Relaxed structures: Fm-3m YB12(110) on Fm-3m LiCl(100)

2 cells of YB12(110) on 6 of LiCl(100), with [001] along [011]; the film is strained by +1.8% and −4.0% in the plane and +0.9% along its normal. The learned potential PET-MAD placed the film on the substrate, for up to three pairs of terminations. DFT then relaxed up to 6 Å on each side of the interface, with the rest of the substrate held and the rest of the film rigid, and the same atoms of each slab alone.

The interface (96 B, 48 Cl, 48 Li and 8 Y atoms), relaxed in r2SCAN+rVV10:
200
Lattice="7.1879 0 0 0 10.7818 0 0 0 44.8" pbc="T T F"
Cl 0.003 3.591 7.256
Cl 3.597 3.591 7.256
Cl 0.003 7.185 7.256
Cl 3.597 7.185 7.256
Cl 0.003 10.779 7.256
Cl 3.597 10.779 7.256
Li 1.8 1.8 7.432
Li 5.394 1.8 7.432
Li 1.8 5.394 7.432
Li 5.394 5.394 7.432
Li 1.8 8.988 7.432
Li 5.394 8.988 7.432
Li 0.009 0.006 9.796
Li 3.603 0.006 9.796
Li 0.009 3.6 9.796
Li 3.603 3.6 9.796
Li 0.009 7.194 9.796
Li 3.603 7.194 9.796
Cl 1.797 1.795 9.862
Cl 5.391 1.795 9.862
Cl 1.797 5.388 9.862
Cl 5.391 5.388 9.862
Cl 1.797 8.982 9.862
Cl 5.391 8.982 9.862
Cl 0 0 12.381
Cl 3.594 0 12.381
Li 1.797 1.797 12.381
Li 5.391 1.797 12.381
Cl 0 3.594 12.381
Cl 3.594 3.594 12.381
Li 1.797 5.391 12.381
Li 5.391 5.391 12.381
Cl 0 7.188 12.381
Cl 3.594 7.188 12.381
Li 1.797 8.985 12.381
Li 5.391 8.985 12.381
Li 0 0 14.922
Li 3.594 0 14.922
Cl 1.797 1.797 14.922
Cl 5.391 1.797 14.922
Li 0 3.594 14.922
Li 3.594 3.594 14.922
Cl 1.797 5.391 14.922
Cl 5.391 5.391 14.922
Li 0 7.188 14.922
Li 3.594 7.188 14.922
Cl 1.797 8.985 14.922
Cl 5.391 8.985 14.922
Cl 0 0 17.463
Cl 3.594 0 17.463
Li 1.797 1.797 17.463
Li 5.391 1.797 17.463
Cl 0 3.594 17.463
Cl 3.594 3.594 17.463
Li 1.797 5.391 17.463
Li 5.391 5.391 17.463
Cl 0 7.188 17.463
Cl 3.594 7.188 17.463
Li 1.797 8.985 17.463
Li 5.391 8.985 17.463
Li 0 0 20.005
Li 3.594 0 20.005
Cl 1.797 1.797 20.005
Cl 5.391 1.797 20.005
Li 0 3.594 20.005
Li 3.594 3.594 20.005
Cl 1.797 5.391 20.005
Cl 5.391 5.391 20.005
Li 0 7.188 20.005
Li 3.594 7.188 20.005
Cl 1.797 8.985 20.005
Cl 5.391 8.985 20.005
Li 1.796 1.836 22.353
Li 1.798 5.408 22.403
Cl 0.06 0.041 22.457
Cl 3.533 0.044 22.456
Li 5.394 1.823 22.474
Li 5.388 8.887 22.455
Cl 0.02 7.132 22.561
Cl 3.574 7.133 22.556
Li 1.797 8.914 22.568
Cl 0.08 3.594 22.668
Cl 3.516 3.596 22.677
Li 5.391 5.388 22.795
Cl 5.394 1.637 24.808
Cl 5.387 9.087 24.808
Li 3.636 10.694 24.883
Li 7.142 10.684 24.889
Cl 1.793 9.124 24.981
Cl 5.411 5.286 25.251
Li 3.942 3.384 25.558
Li 6.857 3.372 25.561
Li 7.022 7.533 25.569
Li 3.701 7.615 25.602
Cl 1.805 1.529 25.916
Cl 1.809 6.005 25.924
B 1.807 1.006 27.774
B 1.807 6.221 27.809
B 4.538 7.664 27.848
B 6.266 7.664 27.848
B 4.538 2.301 27.854
B 6.264 2.301 27.854
B 3.986 9.225 27.904
B 6.815 9.226 27.906
B 4.017 3.847 27.964
B 6.787 3.846 27.965
B 0.765 10.369 28.354
B 2.849 10.369 28.353
B 0.679 4.981 28.499
B 2.936 4.981 28.5
B 0.372 1.39 28.591
B 3.242 1.389 28.591
B 0.378 6.755 28.575
B 3.237 6.755 28.575
B 5.401 8.844 28.789
B 5.401 3.43 28.857
B 1.808 2.211 29.172
B 1.808 7.59 29.157
B 1.808 9.315 29.248
B 1.808 3.932 29.285
Y 5.401 0.44 29.47
Y 5.402 5.822 29.488
B 0.569 1.363 30.334
B 3.046 1.363 30.334
B 0.579 6.748 30.334
B 3.037 6.748 30.334
B 0.796 4.886 30.416
B 2.819 4.886 30.417
B 0.801 10.285 30.38
B 2.814 10.285 30.38
B 5.402 3.392 30.521
B 5.402 8.793 30.483
B 4.234 7.642 31.244
B 6.569 7.643 31.244
B 1.807 0.596 31.29
B 4.232 2.245 31.256
B 6.571 2.245 31.255
B 4.041 4.051 31.332
B 6.763 4.051 31.333
B 1.807 5.981 31.304
B 4.041 9.451 31.306
B 6.762 9.451 31.307
B 5.402 4.924 32.078
B 5.402 10.318 32.066
B 5.401 1.302 32.163
Y 1.808 3.109 32.247
B 5.401 6.697 32.165
Y 1.808 8.503 32.237
B 1.807 0.461 33.029
B 1.807 5.852 33.029
B 4.152 2.256 33.067
B 6.651 2.256 33.063
B 4.155 4.063 33.067
B 6.648 4.064 33.069
B 4.152 7.646 33.067
B 6.651 7.647 33.063
B 4.155 9.454 33.067
B 6.648 9.455 33.069
B 5.401 3.155 33.914
B 5.401 8.546 33.914
B 0.648 1.391 33.957
B 2.968 1.39 33.957
B 0.642 4.93 33.96
B 2.974 4.93 33.959
B 0.648 6.782 33.957
B 2.968 6.781 33.957
B 0.642 10.321 33.96
B 2.974 10.321 33.959
Y 5.403 0.463 34.788
Y 5.403 5.854 34.788
B 1.808 2.278 34.992
B 1.81 4.045 34.989
B 1.808 7.669 34.992
B 1.81 9.436 34.989
B 5.401 3.153 35.557
B 5.401 8.544 35.557
B 0.498 1.361 35.813
B 3.12 1.362 35.814
B 0.493 4.955 35.814
B 3.125 4.955 35.812
B 0.498 6.752 35.813
B 3.12 6.753 35.814
B 0.493 10.346 35.814
B 3.125 10.346 35.812
B 1.809 0.455 36.543
B 1.809 5.846 36.543
B 4.393 2.255 36.657
B 6.412 2.257 36.654
B 4.398 4.057 36.653
B 6.408 4.057 36.654
B 4.393 7.646 36.657
B 6.412 7.648 36.654
B 4.398 9.448 36.653
B 6.408 9.448 36.654
Y 1.805 3.16 37.347
Y 1.805 8.55 37.347
B 5.405 1.26 37.624
B 5.402 5.054 37.625
B 5.405 6.651 37.624
B 5.402 10.445 37.625

The strained slab of Fm-3m YB12(110) alone (96 B and 8 Y atoms), relaxed in r2SCAN+rVV10:
104
Lattice="7.1879 0 0 0 10.7818 0 0 0 23.04" pbc="T T F"
B 4.55 4.064 6.599
B 6.256 4.064 6.599
B 4.55 9.455 6.599
B 6.256 9.455 6.599
B 4.001 2.504 6.717
B 6.805 2.505 6.717
B 4.001 7.895 6.717
B 6.806 7.895 6.718
B 1.809 0.066 6.84
B 1.809 5.457 6.84
B 0.746 1.401 7.208
B 2.872 1.401 7.208
B 0.747 6.792 7.209
B 2.873 6.792 7.208
B 0.351 4.941 7.351
B 3.267 4.941 7.35
B 0.351 10.332 7.351
B 3.267 10.332 7.35
B 5.403 2.888 7.581
B 5.403 8.279 7.581
B 1.809 4.135 8.017
B 1.809 9.526 8.017
B 1.809 2.422 8.119
B 1.81 7.813 8.119
Y 5.403 0.533 8.269
Y 5.403 5.924 8.269
B 0.528 5.001 9.136
B 3.09 5.001 9.136
B 0.528 10.392 9.136
B 3.09 10.392 9.136
B 0.791 1.46 9.212
B 2.826 1.46 9.213
B 0.791 6.851 9.212
B 2.826 6.851 9.212
B 5.403 2.934 9.276
B 5.403 8.325 9.276
B 4.277 4.099 10.034
B 6.529 4.098 10.034
B 4.277 9.489 10.034
B 6.529 9.489 10.034
B 1.809 0.338 10.069
B 4.05 2.285 10.117
B 6.755 2.284 10.115
B 1.809 5.729 10.069
B 4.05 7.676 10.117
B 6.755 7.675 10.115
B 5.403 1.414 10.886
B 5.403 6.805 10.886
Y 1.809 3.242 11.014
B 5.403 5.045 10.986
Y 1.809 8.633 11.014
B 5.403 10.436 10.986
B 1.808 0.481 11.822
B 1.808 5.872 11.822
B 4.154 2.276 11.859
B 6.652 2.276 11.856
B 4.157 4.083 11.86
B 6.649 4.084 11.861
B 4.154 7.667 11.859
B 6.652 7.667 11.856
B 4.157 9.474 11.86
B 6.649 9.475 11.861
B 0.65 1.412 12.749
B 2.97 1.41 12.75
B 5.403 3.175 12.706
B 0.65 6.803 12.749
B 2.97 6.801 12.75
B 5.403 8.566 12.706
B 0.644 4.95 12.753
B 2.975 4.95 12.751
B 0.644 10.341 12.753
B 2.975 10.341 12.751
Y 5.404 0.483 13.58
Y 5.404 5.874 13.58
B 1.81 2.298 13.784
B 1.811 4.065 13.781
B 1.81 7.689 13.784
B 1.811 9.456 13.781
B 5.402 3.173 14.35
B 5.402 8.564 14.35
B 0.499 1.381 14.606
B 3.122 1.382 14.606
B 0.494 4.975 14.606
B 3.127 4.976 14.604
B 0.499 6.772 14.606
B 3.122 6.773 14.606
B 0.494 10.366 14.606
B 3.127 10.367 14.604
B 1.811 0.476 15.335
B 1.811 5.866 15.335
B 4.395 2.275 15.449
B 6.413 2.278 15.447
B 4.4 4.077 15.446
B 6.41 4.078 15.446
B 4.395 7.666 15.449
B 6.413 7.668 15.447
B 4.4 9.468 15.446
B 6.41 9.469 15.446
Y 1.806 3.18 16.14
Y 1.806 8.571 16.14
B 5.407 1.28 16.417
B 5.403 5.074 16.417
B 5.407 6.671 16.417
B 5.403 10.465 16.417

The interface (96 B, 48 Cl, 48 Li and 8 Y atoms), relaxed in r2SCAN+rVV10:
200
Lattice="7.1879 0 0 0 10.7818 0 0 0 44.8" pbc="T T F"
Cl 0.003 3.591 7.125
Cl 3.597 3.591 7.125
Cl 0.003 7.185 7.125
Cl 3.597 7.185 7.125
Cl 0.003 10.779 7.125
Cl 3.597 10.779 7.125
Li 1.8 1.8 7.301
Li 5.394 1.8 7.301
Li 1.8 5.394 7.301
Li 5.394 5.394 7.301
Li 1.8 8.988 7.301
Li 5.394 8.988 7.301
Li 0.009 0.006 9.666
Li 3.603 0.006 9.666
Cl 1.797 1.795 9.732
Cl 5.391 1.795 9.732
Li 0.009 3.6 9.666
Li 3.603 3.6 9.666
Cl 1.797 5.388 9.732
Cl 5.391 5.388 9.732
Li 0.009 7.194 9.666
Li 3.603 7.194 9.666
Cl 1.797 8.982 9.732
Cl 5.391 8.982 9.732
Cl 0 0 12.251
Cl 3.594 0 12.251
Li 1.797 1.797 12.251
Li 5.391 1.797 12.251
Cl 0 3.594 12.251
Cl 3.594 3.594 12.251
Li 1.797 5.391 12.251
Li 5.391 5.391 12.251
Cl 0 7.188 12.251
Cl 3.594 7.188 12.251
Li 1.797 8.985 12.251
Li 5.391 8.985 12.251
Li 0 0 14.792
Li 3.594 0 14.792
Cl 1.797 1.797 14.792
Cl 5.391 1.797 14.792
Li 0 3.594 14.792
Li 3.594 3.594 14.792
Cl 1.797 5.391 14.792
Cl 5.391 5.391 14.792
Li 0 7.188 14.792
Li 3.594 7.188 14.792
Cl 1.797 8.985 14.792
Cl 5.391 8.985 14.792
Cl 0 0 17.333
Cl 3.594 0 17.333
Li 1.797 1.797 17.333
Li 5.391 1.797 17.333
Cl 0 3.594 17.333
Cl 3.594 3.594 17.333
Li 1.797 5.391 17.333
Li 5.391 5.391 17.333
Cl 0 7.188 17.333
Cl 3.594 7.188 17.333
Li 1.797 8.985 17.333
Li 5.391 8.985 17.333
Li 0 0 19.875
Li 3.594 0 19.875
Cl 1.797 1.797 19.875
Cl 5.391 1.797 19.875
Li 0 3.594 19.875
Li 3.594 3.594 19.875
Cl 1.797 5.391 19.875
Cl 5.391 5.391 19.875
Li 0 7.188 19.875
Li 3.594 7.188 19.875
Cl 1.797 8.985 19.875
Cl 5.391 8.985 19.875
Li 5.397 1.902 22.35
Li 5.393 8.893 22.305
Li 1.801 1.921 22.428
Li 5.394 5.402 22.352
Cl 3.624 7.178 22.421
Cl 7.164 7.18 22.413
Li 1.803 8.822 22.399
Cl 3.64 10.77 22.442
Cl 7.15 10.773 22.44
Cl 3.628 3.598 22.462
Cl 7.163 3.599 22.458
Li 1.804 5.377 22.585
Li 0.176 10.672 24.77
Li 3.434 10.665 24.777
Cl 1.812 1.649 24.953
Cl 1.802 8.881 24.951
Cl 1.809 5.269 25.13
Cl 5.401 6.04 25.406
Cl 5.414 2.134 25.553
Cl 5.402 9.604 25.595
Li 0.343 3.315 25.92
Li 3.297 3.338 25.868
Li 0.41 7.15 25.912
Li 3.212 7.153 25.941
Y 5.42 0.466 27.877
B 1.83 2.305 27.952
B 1.833 3.896 27.991
Y 5.426 5.739 28.007
B 1.834 9.197 28.117
B 1.831 7.573 28.163
B 0.477 6.72 28.689
B 3.186 6.72 28.689
B 0.622 1.375 28.764
B 3.04 1.377 28.767
B 5.426 3.431 28.9
B 0.854 5.013 28.886
B 2.81 5.014 28.884
B 5.426 8.966 28.946
B 0.89 10.403 28.893
B 2.772 10.405 28.891
B 4.423 7.637 29.545
B 6.428 7.636 29.545
B 4.301 2.257 29.586
B 6.55 2.256 29.585
B 4.058 4.048 29.732
B 6.794 4.047 29.735
B 1.832 6.201 29.721
B 4.028 9.437 29.723
B 6.823 9.436 29.726
B 1.831 0.636 29.889
B 5.425 10.302 30.405
B 5.426 1.262 30.484
B 5.426 4.91 30.514
Y 1.832 3.101 30.633
B 5.426 6.653 30.565
Y 1.831 8.597 30.714
B 1.832 0.598 31.544
B 4.341 2.24 31.508
B 6.511 2.241 31.507
B 4.149 4.088 31.509
B 6.702 4.089 31.511
B 1.832 6.071 31.452
B 4.317 7.653 31.505
B 6.535 7.654 31.505
B 4.177 9.491 31.512
B 6.673 9.492 31.514
B 0.531 1.404 32.402
B 3.135 1.403 32.403
B 5.426 3.314 32.43
B 0.705 4.978 32.356
B 2.957 4.976 32.354
B 0.539 6.812 32.391
B 3.126 6.811 32.392
B 5.425 8.702 32.434
B 0.647 10.369 32.407
B 3.014 10.367 32.405
Y 5.425 0.453 33.31
B 1.835 2.296 33.306
B 1.831 4.002 33.303
Y 5.425 5.844 33.31
B 1.835 7.686 33.306
B 1.831 9.392 33.303
B 0.512 1.367 34.152
B 3.152 1.368 34.156
B 5.424 3.279 34.185
B 0.68 4.951 34.224
B 2.983 4.953 34.219
B 0.512 6.758 34.152
B 3.152 6.759 34.156
B 5.424 8.67 34.185
B 0.68 10.341 34.224
B 2.983 10.344 34.219
B 1.831 0.672 35.003
B 4.379 2.209 35.048
B 6.473 2.21 35.04
B 1.831 6.063 35.003
B 4.379 7.6 35.048
B 6.473 7.601 35.04
B 6.697 4.048 35.122
B 4.156 4.052 35.118
B 4.156 9.443 35.118
B 6.697 9.439 35.122
Y 1.831 3.144 35.908
Y 1.831 8.535 35.908
B 5.432 1.208 36.123
B 5.432 6.599 36.123
B 5.425 4.886 36.204
B 5.425 10.277 36.204
B 1.828 0.759 36.707
B 1.828 6.15 36.707
B 3.981 4.096 36.927
B 6.871 4.098 36.935
B 3.981 9.486 36.927
B 6.871 9.489 36.935
B 4.452 2.27 37.106
B 6.393 2.27 37.118
B 4.452 7.661 37.106
B 6.393 7.661 37.118
B 0.317 1.107 37.466
B 3.333 1.116 37.474
B 5.424 3.643 37.531
B 0.317 6.498 37.466
B 3.333 6.506 37.474
B 5.424 9.033 37.531
B 0.987 4.971 37.645
B 2.679 4.976 37.645
B 0.987 10.362 37.645
B 2.679 10.367 37.645

The strained slab of Fm-3m YB12(110) alone (96 B and 8 Y atoms), relaxed in r2SCAN+rVV10:
104
Lattice="7.1879 0 0 0 10.7818 0 0 0 23.04" pbc="T T F"
Y 5.461 0.319 6.761
Y 5.461 5.71 6.761
B 1.867 2.061 7.008
B 1.868 3.686 6.999
B 1.867 7.452 7.008
B 1.868 9.076 6.999
B 0.511 1.216 7.507
B 3.224 1.217 7.507
B 0.511 6.607 7.507
B 3.224 6.607 7.507
B 5.461 3.374 7.571
B 5.461 8.765 7.571
B 0.904 4.931 7.686
B 2.83 4.932 7.684
B 0.904 10.322 7.686
B 2.83 10.323 7.684
B 4.472 2.142 8.313
B 6.45 2.142 8.313
B 4.472 7.533 8.313
B 6.45 7.533 8.313
B 1.867 0.717 8.525
B 4.109 3.946 8.492
B 6.813 3.946 8.493
B 1.867 6.108 8.525
B 4.109 9.337 8.492
B 6.813 9.337 8.493
B 5.46 4.853 9.266
B 5.46 10.244 9.266
B 5.461 1.176 9.353
B 5.461 6.567 9.353
Y 1.866 3.078 9.517
Y 1.866 8.469 9.517
B 1.867 0.584 10.239
B 1.867 5.974 10.239
B 4.35 2.2 10.276
B 6.572 2.2 10.275
B 4.189 4.027 10.266
B 6.732 4.028 10.267
B 4.35 7.59 10.276
B 6.572 7.591 10.275
B 4.189 9.418 10.266
B 6.732 9.419 10.267
B 0.732 4.921 11.129
B 2.999 4.92 11.127
B 0.732 10.312 11.129
B 2.999 10.311 11.127
B 0.581 1.353 11.159
B 3.154 1.352 11.16
B 5.46 3.249 11.199
B 0.581 6.744 11.159
B 3.154 6.743 11.16
B 5.46 8.64 11.199
Y 5.46 0.396 12.081
B 1.869 2.239 12.077
B 1.865 3.945 12.074
Y 5.46 5.787 12.081
B 1.869 7.629 12.077
B 1.865 9.335 12.074
B 0.547 1.31 12.923
B 3.187 1.311 12.927
B 0.547 6.701 12.923
B 3.187 6.702 12.927
B 5.459 3.222 12.955
B 0.715 4.894 12.995
B 3.018 4.896 12.99
B 5.459 8.613 12.955
B 0.715 10.284 12.995
B 3.018 10.287 12.99
B 1.865 0.615 13.774
B 4.414 2.152 13.819
B 6.508 2.153 13.81
B 1.865 6.006 13.774
B 4.414 7.543 13.819
B 6.508 7.544 13.81
B 4.19 3.995 13.889
B 6.732 3.991 13.893
B 4.19 9.386 13.889
B 6.732 9.382 13.893
Y 1.866 3.087 14.679
Y 1.866 8.478 14.679
B 5.467 1.151 14.893
B 5.467 6.542 14.893
B 5.46 4.829 14.975
B 5.46 10.22 14.975
B 1.863 0.702 15.478
B 1.863 6.093 15.478
B 4.015 4.038 15.697
B 6.906 4.041 15.706
B 4.015 9.429 15.697
B 6.906 9.432 15.706
B 4.487 2.213 15.876
B 6.428 2.213 15.889
B 4.487 7.604 15.876
B 6.428 7.604 15.889
B 0.352 1.05 16.237
B 3.368 1.059 16.245
B 0.352 6.441 16.237
B 3.368 6.45 16.245
B 5.458 3.586 16.301
B 5.458 8.976 16.301
B 1.022 4.914 16.416
B 2.714 4.919 16.416
B 1.022 10.305 16.416
B 2.714 10.31 16.416

The interface (96 B, 48 Cl, 48 Li and 8 Y atoms), relaxed in r2SCAN+rVV10:
200
Lattice="7.1879 0 0 0 10.7818 0 0 0 44.8" pbc="T T F"
Cl 0.003 3.591 6.878
Cl 3.597 3.591 6.878
Cl 0.003 7.185 6.878
Cl 3.597 7.185 6.878
Cl 0.003 10.779 6.878
Cl 3.597 10.779 6.878
Li 1.8 1.8 7.054
Li 5.394 1.8 7.054
Li 1.8 5.394 7.054
Li 5.394 5.394 7.054
Li 1.8 8.988 7.054
Li 5.394 8.988 7.054
Li 0.009 0.006 9.419
Li 3.603 0.006 9.419
Li 0.009 3.6 9.419
Li 3.603 3.6 9.419
Li 0.009 7.194 9.419
Li 3.603 7.194 9.419
Cl 1.797 1.795 9.485
Cl 5.391 1.795 9.485
Cl 1.797 5.388 9.485
Cl 5.391 5.388 9.485
Cl 1.797 8.982 9.485
Cl 5.391 8.982 9.485
Cl 0 0 12.003
Cl 3.594 0 12.003
Li 1.797 1.797 12.003
Li 5.391 1.797 12.003
Cl 0 3.594 12.003
Cl 3.594 3.594 12.003
Li 1.797 5.391 12.003
Li 5.391 5.391 12.003
Cl 0 7.188 12.003
Cl 3.594 7.188 12.003
Li 1.797 8.985 12.003
Li 5.391 8.985 12.003
Li 0 0 14.544
Li 3.594 0 14.544
Cl 1.797 1.797 14.544
Cl 5.391 1.797 14.544
Li 0 3.594 14.544
Li 3.594 3.594 14.544
Cl 1.797 5.391 14.544
Cl 5.391 5.391 14.544
Li 0 7.188 14.544
Li 3.594 7.188 14.544
Cl 1.797 8.985 14.544
Cl 5.391 8.985 14.544
Cl 0 0 17.086
Cl 3.594 0 17.086
Li 1.797 1.797 17.086
Li 5.391 1.797 17.086
Cl 0 3.594 17.086
Cl 3.594 3.594 17.086
Li 1.797 5.391 17.086
Li 5.391 5.391 17.086
Cl 0 7.188 17.086
Cl 3.594 7.188 17.086
Li 1.797 8.985 17.086
Li 5.391 8.985 17.086
Li 0 0 19.627
Li 3.594 0 19.627
Cl 1.797 1.797 19.627
Cl 5.391 1.797 19.627
Li 0 3.594 19.627
Li 3.594 3.594 19.627
Cl 1.797 5.391 19.627
Cl 5.391 5.391 19.627
Li 0 7.188 19.627
Li 3.594 7.188 19.627
Cl 1.797 8.985 19.627
Cl 5.391 8.985 19.627
Li 5.298 8.983 22.038
Li 5.307 1.831 22.091
Cl 0.005 3.6 22.146
Li 5.289 5.379 22.098
Cl 3.581 7.197 22.137
Cl 3.589 0 22.219
Cl 3.613 3.596 22.156
Li 1.893 5.395 22.216
Cl 7.12 7.209 22.197
Cl 7.091 0.017 22.285
Li 1.882 1.817 22.271
Li 1.844 8.991 22.254
Li 0.155 3.637 24.499
Li 0.029 7.266 24.584
Li 0.082 0.063 24.729
Cl 1.766 1.835 24.829
Cl 1.756 5.449 24.763
Cl 5.645 5.422 24.826
Cl 1.607 9.018 24.786
Cl 5.602 1.924 24.95
Cl 5.04 8.712 24.973
Li 3.155 0.01 25.543
Li 3.037 7.21 25.685
Li 2.881 3.758 26.115
B 4.987 4.61 26.446
B 5.009 2.942 26.492
B 5.287 8.342 26.913
B 5.316 10.116 27.244
B 3.982 2.084 27.538
B 4.025 5.572 27.452
B 4.116 0.383 27.567
B 5.965 3.794 27.65
B 4.155 7.269 27.655
B 6.481 9.142 27.671
B 2.869 8.405 28.181
B 2.797 10.154 28.202
B 2.773 3.051 28.314
B 2.763 4.75 28.337
Y 6.611 6.569 28.431
Y 6.577 1.224 28.467
B 4.118 5.783 29.2
B 1.757 0.224 29.285
B 4.046 0.27 29.343
B 6.469 3.811 29.254
B 1.7 5.662 29.305
B 1.81 2.102 29.361
B 3.916 2.132 29.353
B 1.886 7.531 29.363
B 3.864 7.572 29.408
B 6.49 9.151 29.371
B 5.309 4.864 30.127
B 0.553 2.979 30.203
B 5.163 3.025 30.215
B 0.453 4.819 30.164
B 0.633 8.388 30.242
B 0.521 10.195 30.188
B 5.266 10.207 30.211
B 2.882 1.138 30.316
B 2.899 6.491 30.304
B 5.144 8.419 30.262
B 6.476 7.501 31.016
B 6.476 0.355 31.075
B 6.457 2.087 31.054
Y 2.855 3.891 31.079
B 6.463 5.768 31.102
Y 2.877 9.303 31.142
B 2.877 1.177 31.991
B 0.5 2.997 31.997
B 5.237 2.993 32.015
B 0.49 4.817 31.997
B 5.241 4.811 31.989
B 2.88 6.551 31.985
B 0.506 8.378 32.02
B 5.254 8.372 32.028
B 0.492 10.202 32.005
B 5.263 10.195 32.011
B 1.699 0.266 32.904
B 4.047 0.262 32.902
B 1.704 2.116 32.89
B 4.048 2.111 32.903
B 6.467 3.887 32.906
B 1.699 5.657 32.904
B 4.047 5.653 32.902
B 1.704 7.507 32.89
B 4.048 7.501 32.903
B 6.467 9.278 32.906
Y 6.463 1.186 33.77
Y 6.463 6.577 33.77
B 2.88 3.012 33.925
B 2.881 4.741 33.913
B 2.88 8.403 33.925
B 2.881 10.132 33.913
B 6.459 3.899 34.554
B 6.459 9.29 34.554
B 1.607 0.284 34.716
B 4.166 0.295 34.715
B 1.58 2.067 34.685
B 4.184 2.084 34.715
B 1.607 5.675 34.716
B 4.166 5.686 34.715
B 1.58 7.458 34.685
B 4.184 7.475 34.715
B 0.319 2.944 35.509
B 0.319 8.335 35.509
B 2.896 1.22 35.566
B 5.416 2.975 35.559
B 0.353 4.787 35.557
B 5.403 4.806 35.572
B 2.896 6.611 35.566
B 5.416 8.365 35.559
B 0.353 10.178 35.557
B 5.403 10.197 35.572
Y 2.906 3.905 36.486
Y 2.906 9.296 36.486
B 6.345 0.346 36.682
B 6.376 2.035 36.681
B 6.345 5.737 36.682
B 6.376 7.426 36.681
B 2.72 1.182 37.237
B 2.72 6.573 37.237
B 0.341 3.127 37.394
B 0.341 8.518 37.394
B 0.344 4.756 37.488
B 0.344 10.147 37.488
B 1.439 2.016 37.735
B 1.439 7.407 37.735
B 1.569 0.356 37.882
B 1.569 5.747 37.882

The strained slab of Fm-3m YB12(110) alone (96 B and 8 Y atoms), relaxed in r2SCAN+rVV10:
104
Lattice="7.1879 0 0 0 10.7818 0 0 0 25.6" pbc="T T F"
B 5.209 3.111 7.488
B 5.165 4.751 7.48
B 3.7 3.851 7.62
B 4.003 2.011 7.93
B 4.001 5.872 7.941
B 3.768 9.235 7.858
B 4.104 0.226 8.015
B 3.795 7.549 7.973
B 6.377 3.958 8.158
B 5.31 9.863 8.415
B 2.74 2.957 8.671
B 2.756 4.851 8.683
B 2.738 10.201 8.778
Y 6.456 1.355 8.938
B 2.689 8.42 8.878
Y 6.42 6.512 8.956
B 6.348 9.399 9.703
B 1.672 0.323 9.766
B 1.707 2.141 9.783
B 3.996 2.115 9.836
B 6.522 3.944 9.822
B 1.712 5.68 9.784
B 3.949 5.686 9.845
B 1.568 7.489 9.753
B 4.04 7.453 9.81
B 4.001 0.311 9.852
B 5.268 8.331 10.649
B 0.328 8.367 10.575
B 0.449 10.242 10.639
B 0.507 2.993 10.7
B 5.212 3.006 10.67
B 0.526 4.829 10.726
B 5.188 4.816 10.69
B 5.157 10.198 10.726
B 2.826 1.238 10.782
B 2.813 6.646 10.769
Y 2.837 3.907 11.528
B 6.416 0.352 11.591
B 6.426 2.081 11.579
B 6.427 5.724 11.605
B 6.418 7.447 11.637
Y 2.792 9.292 11.554
B 2.827 1.215 12.458
B 0.468 3.019 12.486
B 5.194 3.009 12.478
B 0.478 4.817 12.499
B 5.179 4.815 12.485
B 2.822 6.628 12.452
B 0.46 8.42 12.451
B 5.174 8.409 12.475
B 0.467 10.208 12.459
B 5.175 10.207 12.495
B 1.648 0.302 13.372
B 3.996 0.298 13.37
B 3.998 2.147 13.371
B 1.654 2.152 13.358
B 6.417 3.924 13.374
B 1.648 5.693 13.372
B 3.996 5.689 13.37
B 1.654 7.543 13.358
B 3.998 7.538 13.371
B 6.417 9.314 13.374
Y 6.413 1.222 14.237
Y 6.413 6.613 14.237
B 2.829 3.048 14.393
B 2.831 4.777 14.381
B 2.829 8.439 14.393
B 2.831 10.168 14.381
B 6.408 3.935 15.021
B 6.408 9.326 15.021
B 1.557 0.32 15.184
B 4.115 0.331 15.183
B 1.53 2.103 15.153
B 4.134 2.12 15.182
B 1.557 5.711 15.184
B 4.115 5.722 15.183
B 1.53 7.494 15.153
B 4.134 7.511 15.182
B 2.845 1.256 16.034
B 0.268 2.98 15.976
B 5.365 3.011 16.027
B 0.302 4.823 16.024
B 5.352 4.842 16.04
B 2.845 6.647 16.034
B 0.268 8.371 15.976
B 5.365 8.402 16.027
B 0.302 10.214 16.024
B 5.352 10.233 16.04
Y 2.856 3.941 16.954
Y 2.856 9.332 16.954
B 6.294 0.382 17.149
B 6.325 2.072 17.148
B 6.294 5.773 17.149
B 6.325 7.463 17.148
B 2.669 1.218 17.705
B 2.669 6.609 17.705
B 0.291 3.163 17.862
B 0.291 8.554 17.862
B 0.294 4.793 17.956
B 0.294 10.184 17.956
B 1.389 2.052 18.203
B 1.389 7.443 18.203
B 1.518 0.392 18.349
B 1.518 5.783 18.349
